Relaxed structures: F-43m TiPtGe(100) on F-43m InP(100)

2 cells of TiPtGe(100) on 2 of InP(100), with [001] along [001]; the film is strained by −0.9% and −0.9% in the plane and +1.1% along its normal. The learned potential PET-MAD placed the film on the substrate, for up to three pairs of terminations. DFT then relaxed up to 6 Å on each side of the interface, with the rest of the substrate held and the rest of the film rigid, and the same atoms of each slab alone.

The interface (16 Ge, 16 In, 16 P, 16 Pt and 16 Ti atoms), relaxed in r2SCAN+rVV10:
80
Lattice="4.162 4.162 0 -4.162 4.162 0 0 0 61.44" pbc="T T F"
P 0.004 6.188 6.867
In -1.606 6.25 8.69
In 1.603 6.253 8.7
P -2.086 4.17 10.101
P 2.081 4.167 10.098
In -0.003 0.025 11.596
In -0.002 4.137 11.592
P 0 2.081 13.061
P 0 6.243 13.061
In -2.081 2.081 14.532
In 2.081 2.081 14.532
P -2.081 4.162 16.004
P 2.081 4.162 16.004
In 0 0 17.475
In 0 4.162 17.475
P 0 2.081 18.947
P 0 6.243 18.947
In -2.081 2.081 20.418
In 2.081 2.081 20.418
P -2.081 4.162 21.89
P 2.081 4.162 21.89
In 0 0 23.361
In 0 4.162 23.361
P 0 2.081 24.833
P 0 6.243 24.833
In -2.076 2.082 26.313
In 2.075 2.081 26.313
P -2.087 4.162 27.795
P 2.075 4.163 27.794
In -0.006 4.415 29.281
In -0.006 8.073 29.281
P -0.015 2.082 31.108
Pt -0.013 6.244 31.188
Ti -0.015 0.02 32.477
Ge 2.077 2.082 32.462
Ti -0.015 4.144 32.477
Ge 2.057 6.244 32.464
Pt -2.096 4.164 33.974
Pt 2.066 4.163 33.974
Ti 2.053 2.083 35.474
Ge -0.015 4.163 35.477
Ge 4.147 4.163 35.477
Ti 2.078 6.245 35.475
Pt -0.016 2.082 36.97
Pt -0.016 6.244 36.97
Ge 2.065 2.082 38.47
Ti -0.016 4.163 38.47
Ti 4.146 4.163 38.47
Ge 2.065 6.244 38.47
Pt -2.097 4.163 39.971
Pt 2.065 4.163 39.971
Ti 2.065 2.082 41.471
Ge -0.016 4.163 41.471
Ge 4.146 4.163 41.471
Ti 2.065 6.244 41.471
Pt -0.016 2.082 42.971
Pt -0.016 6.244 42.971
Ge 2.065 2.082 44.472
Ti -0.016 4.163 44.472
Ti 4.146 4.163 44.472
Ge 2.065 6.244 44.472
Pt -2.097 4.163 45.972
Pt 2.065 4.163 45.972
Ti 2.065 2.082 47.472
Ge -0.016 4.163 47.472
Ge 4.146 4.163 47.472
Ti 2.065 6.244 47.472
Pt -0.016 2.082 48.973
Pt -0.016 6.244 48.973
Ge 2.065 2.084 50.447
Ge 2.064 6.246 50.447
Ti -0.013 4.169 50.476
Ti 4.149 4.161 50.479
Pt -2.093 4.162 51.935
Pt 2.068 4.163 51.934
Ti -1.901 6.246 53.424
Ti 1.874 6.246 53.426
Ge -0.013 4.288 53.506
Ge -0.012 8.207 53.51
Pt -0.011 2.084 54.544

The strained slab of F-43m TiPtGe(100) alone (16 Ge, 16 Pt and 16 Ti atoms), relaxed in r2SCAN+rVV10:
48
Lattice="4.162 4.162 0 -4.162 4.162 0 0 0 38.4" pbc="T T F"
Pt -0.025 6.242 7.553
Ge -1.972 2.08 8.641
Ge 1.922 2.08 8.641
Ti -0.025 0.162 8.735
Ti -0.025 3.998 8.734
Pt -2.106 4.161 10.237
Pt 2.056 4.161 10.237
Ti 2.053 2.08 11.7
Ge -0.025 4.157 11.711
Ge 4.137 4.165 11.711
Ti 2.059 6.242 11.7
Pt -0.025 2.08 13.199
Pt -0.025 6.242 13.199
Ge 2.056 2.08 14.699
Ti -0.025 4.161 14.699
Ti 4.137 4.161 14.699
Ge 2.056 6.242 14.699
Pt -2.106 4.161 16.2
Pt 2.056 4.161 16.2
Ti 2.056 2.08 17.7
Ge -0.025 4.161 17.7
Ge 4.137 4.161 17.7
Ti 2.056 6.242 17.7
Pt -0.025 2.08 19.2
Pt -0.025 6.242 19.2
Ge 2.056 2.08 20.701
Ti -0.025 4.161 20.701
Ti 4.137 4.161 20.701
Ge 2.056 6.242 20.701
Pt -2.106 4.161 22.201
Pt 2.056 4.161 22.201
Ti 2.056 2.08 23.701
Ge -0.025 4.161 23.701
Ge 4.137 4.161 23.701
Ti 2.056 6.242 23.701
Pt -0.025 2.08 25.201
Pt -0.025 6.242 25.201
Ge 2.056 2.081 26.676
Ti -0.022 4.167 26.705
Ti 4.139 4.159 26.707
Ge 2.054 6.244 26.676
Pt -2.103 4.16 28.164
Pt 2.059 4.16 28.163
Ge -0.022 4.285 29.735
Ti -1.911 6.244 29.652
Ti 1.864 6.243 29.655
Ge -0.021 8.204 29.739
Pt -0.02 2.081 30.773

The interface (16 Ge, 16 In, 16 P, 16 Pt and 16 Ti atoms), relaxed in r2SCAN+rVV10:
80
Lattice="4.162 4.162 0 -4.162 4.162 0 0 0 60.48" pbc="T T F"
In -0.001 0.005 7.319
P 0.001 2.387 7.527
P 0.001 5.946 7.525
In -2.08 6.242 9.079
In 2.078 6.242 9.08
P -2.088 4.161 10.568
P 2.088 4.16 10.568
In 0 0 12.031
In 0 4.162 12.031
P 0 2.081 13.503
P 0 6.243 13.503
In -2.081 2.081 14.974
In 2.081 2.081 14.974
P -2.081 4.162 16.446
P 2.081 4.162 16.446
In 0 0 17.917
In 0 4.162 17.917
P 0 2.081 19.389
P 0 6.243 19.389
In -2.081 2.081 20.86
In 2.081 2.081 20.86
P -2.081 4.162 22.332
P 2.081 4.162 22.332
In 0 0 23.803
In 0 4.162 23.803
P 0.001 2.089 25.28
P 0.001 6.235 25.28
In -2.08 2.08 26.756
In -2.08 6.242 26.756
P -2.305 4.161 28.235
P 2.308 4.161 28.235
In 0.002 4.16 29.163
Pt -4.16 4.161 29.751
Ge 0.002 2.087 31.115
Ti -2.029 4.161 31.099
Ti 2.033 4.161 31.099
Ge 0.002 6.234 31.115
Pt -2.079 2.08 32.629
Pt -2.079 6.242 32.629
Ti 0.002 2.087 34.118
Ge -2.079 4.161 34.117
Ge 2.084 4.161 34.117
Ti 0.002 6.235 34.118
Pt -4.16 4.161 35.61
Pt 0.002 4.161 35.61
Ge 0.002 2.08 37.11
Ti -2.079 4.161 37.11
Ti 2.083 4.161 37.11
Ge 0.002 6.242 37.11
Pt -2.079 2.08 38.61
Pt -2.079 6.242 38.61
Ti 0.002 2.08 40.111
Ge -2.079 4.161 40.111
Ge 2.083 4.161 40.111
Ti 0.002 6.242 40.111
Pt -4.16 4.161 41.611
Pt 0.002 4.161 41.611
Ge 0.002 2.08 43.111
Ti -2.079 4.161 43.111
Ti 2.083 4.161 43.111
Ge 0.002 6.242 43.111
Pt -2.079 2.08 44.612
Pt -2.079 6.242 44.612
Ti 0.002 2.08 46.112
Ge -2.079 4.161 46.112
Ge 2.083 4.161 46.112
Ti 0.002 6.242 46.112
Pt -4.16 4.161 47.612
Pt 0.002 4.161 47.612
Ge 0.004 2.078 49.087
Ti -2.081 4.163 49.118
Ti 2.089 4.164 49.116
Ge 0.004 6.242 49.087
Pt -2.079 2.082 50.574
Pt 2.082 2.083 50.575
Ti 0.004 1.888 52.066
Ge -2.197 4.164 52.15
Ge 2.208 4.164 52.146
Ti 0.004 6.437 52.063
Pt 0.004 4.165 53.184
